Relaxed structures from a DFT study of Al(CH3) adsorbed on Ru(10-15)

They can include metastable forms and reference structures, such as a clean host or a free molecule. Learned potentials proposed many of the starting structures, and made any amorphous part.

A slab (AlCH3Ru80), relaxed in rev-vdW-DF2 with the first 40 atoms held:
85
Lattice="12.5651 0 0 -1.1695 10.7792 0 0 0 22.5" pbc="T T F"
Ru 6.883 0.747 6
Ru 6.591 3.442 6
Ru 6.299 6.136 6
Ru 6.006 8.831 6
Ru 0.308 0.034 6.134
Ru 0.016 2.728 6.134
Ru -0.276 5.423 6.134
Ru -0.569 8.118 6.134
Ru 4.544 1.856 6.804
Ru 4.252 4.551 6.804
Ru 3.96 7.246 6.804
Ru 3.667 9.941 6.804
Ru 10.535 1.143 6.937
Ru 10.242 3.838 6.937
Ru 9.95 6.533 6.937
Ru 9.657 9.227 6.937
Ru 2.498 0.271 7.607
Ru 2.205 2.966 7.607
Ru 1.913 5.661 7.607
Ru 1.621 8.355 7.607
Ru 8.196 2.252 7.741
Ru 7.903 4.947 7.741
Ru 7.611 7.642 7.741
Ru 7.318 10.337 7.741
Ru 0.159 1.381 8.411
Ru -0.134 4.075 8.411
Ru -0.426 6.77 8.411
Ru -0.718 9.465 8.411
Ru 6.149 0.667 8.544
Ru 5.857 3.362 8.544
Ru 5.564 6.057 8.544
Ru 5.272 8.752 8.544
Ru 10.385 2.49 9.214
Ru 10.092 5.185 9.214
Ru 9.8 7.88 9.214
Ru 9.508 10.574 9.214
Ru 3.81 1.777 9.348
Ru 3.518 4.471 9.348
Ru 3.225 7.166 9.348
Ru 2.933 9.861 9.348
Ru 8.344 0.906 10.018
Ru 8.046 3.605 10.007
Ru 7.762 6.295 10.008
Ru 7.463 8.984 10.007
Ru 1.766 0.191 10.118
Ru 1.474 2.886 10.117
Ru 1.182 5.583 10.11
Ru 0.891 8.274 10.11
Ru 6.001 2.017 10.794
Ru 5.709 4.712 10.801
Ru 5.416 7.403 10.802
Ru 5.123 10.098 10.795
Ru 11.967 1.299 10.941
Ru 11.672 3.99 10.94
Ru 11.38 6.688 10.94
Ru 11.086 9.386 10.94
Ru 3.925 0.427 11.646
Ru 3.632 3.122 11.649
Ru 3.344 5.816 11.645
Ru 3.049 8.508 11.647
Ru 9.621 2.436 11.748
Ru 9.335 5.106 11.737
Ru 9.044 7.794 11.737
Ru 8.749 10.464 11.748
Ru 1.575 1.534 12.327
Ru 1.298 4.242 12.321
Ru 0.985 6.923 12.323
Ru 0.715 9.606 12.321
Ru 7.532 0.819 12.505
Ru 7.252 3.516 12.476
Ru 6.966 6.21 12.473
Ru 6.667 8.904 12.476
Ru 11.892 2.649 13.093
Ru 11.603 5.345 13.087
Ru 11.31 8.047 13.087
Ru 11.014 10.743 13.093
Ru 5.314 1.944 13.23
Ru 5.024 4.638 13.233
Ru 4.733 7.329 13.234
Ru 4.438 10.021 13.23
Al 9.866 1.068 13.987
C 9.368 1.007 15.898
H 8.922 0.029 16.135
H 8.626 1.79 16.118
H 10.244 1.16 16.546

A slab (AlCH3Ru80), relaxed in rev-vdW-DF2 with the first 40 atoms held:
85
Lattice="12.5651 0 0 -1.1695 10.7792 0 0 0 22.5" pbc="T T F"
Ru 6.883 0.747 6
Ru 6.591 3.442 6
Ru 6.299 6.136 6
Ru 6.006 8.831 6
Ru 0.308 0.034 6.134
Ru 0.016 2.728 6.134
Ru -0.276 5.423 6.134
Ru -0.569 8.118 6.134
Ru 4.544 1.856 6.804
Ru 4.252 4.551 6.804
Ru 3.96 7.246 6.804
Ru 3.667 9.941 6.804
Ru 10.535 1.143 6.937
Ru 10.242 3.838 6.937
Ru 9.95 6.533 6.937
Ru 9.657 9.227 6.937
Ru 2.498 0.271 7.607
Ru 2.205 2.966 7.607
Ru 1.913 5.661 7.607
Ru 1.621 8.355 7.607
Ru 8.196 2.252 7.741
Ru 7.903 4.947 7.741
Ru 7.611 7.642 7.741
Ru 7.318 10.337 7.741
Ru 0.159 1.381 8.411
Ru -0.134 4.075 8.411
Ru -0.426 6.77 8.411
Ru -0.718 9.465 8.411
Ru 6.149 0.667 8.544
Ru 5.857 3.362 8.544
Ru 5.564 6.057 8.544
Ru 5.272 8.752 8.544
Ru 10.385 2.49 9.214
Ru 10.092 5.185 9.214
Ru 9.8 7.88 9.214
Ru 9.508 10.574 9.214
Ru 3.81 1.777 9.348
Ru 3.518 4.471 9.348
Ru 3.225 7.166 9.348
Ru 2.933 9.861 9.348
Ru 8.332 0.912 10
Ru 8.054 3.599 10.008
Ru 7.746 6.28 9.997
Ru 7.459 8.992 10.015
Ru 1.765 0.189 10.12
Ru 1.477 2.891 10.107
Ru 1.182 5.582 10.114
Ru 0.89 8.277 10.12
Ru 6.002 2.018 10.803
Ru 5.711 4.706 10.802
Ru 5.417 7.406 10.8
Ru 5.125 10.101 10.795
Ru 11.97 1.303 10.938
Ru 11.675 3.99 10.937
Ru 11.391 6.704 10.95
Ru 11.095 9.373 10.955
Ru 3.34 5.816 11.649
Ru 3.052 8.51 11.648
Ru 3.924 0.424 11.652
Ru 9.626 2.412 11.74
Ru 3.637 3.122 11.65
Ru 9.334 5.101 11.731
Ru 9.053 7.749 11.681
Ru 8.756 10.527 11.722
Ru 1.602 1.551 12.317
Ru 1.283 4.228 12.322
Ru 0.999 6.921 12.332
Ru 0.692 9.619 12.341
Ru 7.545 0.828 12.475
Ru 7.265 3.516 12.475
Ru 6.962 6.206 12.474
Ru 6.672 8.901 12.538
Ru 11.897 2.66 13.089
Ru 11.601 5.326 13.087
Ru 11.02 10.764 13.086
Ru 5.315 1.943 13.235
Ru 5.025 4.633 13.234
Ru 4.731 7.322 13.235
Ru 11.284 8.038 13.162
Ru 4.44 10.032 13.233
Al 8.983 9.101 13.828
H 11.185 7.74 15.197
C 10.143 8.181 15.276
H 9.516 7.347 15.625
H 10.254 8.937 16.068

A slab (AlCH3Ru80), relaxed in rev-vdW-DF2 with the first 40 atoms held:
85
Lattice="12.5651 0 0 -1.1695 10.7792 0 0 0 22.5" pbc="T T F"
Ru 6.883 0.747 6
Ru 6.591 3.442 6
Ru 6.299 6.136 6
Ru 6.006 8.831 6
Ru 0.308 0.034 6.134
Ru 0.016 2.728 6.134
Ru -0.276 5.423 6.134
Ru -0.569 8.118 6.134
Ru 4.544 1.856 6.804
Ru 4.252 4.551 6.804
Ru 3.96 7.246 6.804
Ru 3.667 9.941 6.804
Ru 10.535 1.143 6.937
Ru 10.242 3.838 6.937
Ru 9.95 6.533 6.937
Ru 9.657 9.227 6.937
Ru 2.498 0.271 7.607
Ru 2.205 2.966 7.607
Ru 1.913 5.661 7.607
Ru 1.621 8.355 7.607
Ru 8.196 2.252 7.741
Ru 7.903 4.947 7.741
Ru 7.611 7.642 7.741
Ru 7.318 10.337 7.741
Ru 0.159 1.381 8.411
Ru -0.134 4.075 8.411
Ru -0.426 6.77 8.411
Ru -0.718 9.465 8.411
Ru 6.149 0.667 8.544
Ru 5.857 3.362 8.544
Ru 5.564 6.057 8.544
Ru 5.272 8.752 8.544
Ru 10.385 2.49 9.214
Ru 10.092 5.185 9.214
Ru 9.8 7.88 9.214
Ru 9.508 10.574 9.214
Ru 3.81 1.777 9.348
Ru 3.518 4.471 9.348
Ru 3.225 7.166 9.348
Ru 2.933 9.861 9.348
Ru 8.337 0.905 10.016
Ru 8.037 3.611 9.997
Ru 7.762 6.296 10.008
Ru 7.454 8.976 9.996
Ru 1.767 0.19 10.121
Ru 1.474 2.887 10.119
Ru 1.181 5.582 10.113
Ru 0.89 8.274 10.112
Ru 6.002 2.016 10.799
Ru 5.708 4.715 10.803
Ru 5.418 7.401 10.804
Ru 5.126 10.1 10.8
Ru 11.685 3.99 10.948
Ru 11.381 6.688 10.936
Ru 11.099 9.389 10.948
Ru 11.976 1.299 10.963
Ru 3.929 0.426 11.645
Ru 3.341 5.816 11.648
Ru 9.629 2.46 11.696
Ru 3.636 3.121 11.654
Ru 9.331 5.105 11.735
Ru 9.039 7.794 11.736
Ru 3.047 8.509 11.652
Ru 8.763 10.441 11.696
Ru 1.599 1.537 12.333
Ru 1.297 4.231 12.327
Ru 0.986 6.924 12.323
Ru 0.712 9.616 12.329
Ru 7.542 0.82 12.543
Ru 7.252 3.523 12.475
Ru 6.971 6.21 12.476
Ru 6.667 8.897 12.475
Ru 11.892 2.65 13.133
Ru 11.598 5.369 13.09
Ru 11.308 8.023 13.09
Ru 11.014 10.74 13.132
Ru 5.311 1.949 13.235
Ru 5.02 4.64 13.236
Ru 4.728 7.327 13.235
Ru 4.435 10.015 13.235
Al 9.845 1.068 13.764
C 11.553 1.254 15.083
H 12.29 0.434 15.285
H 12.099 2.21 15.287
H 10.811 1.173 15.903
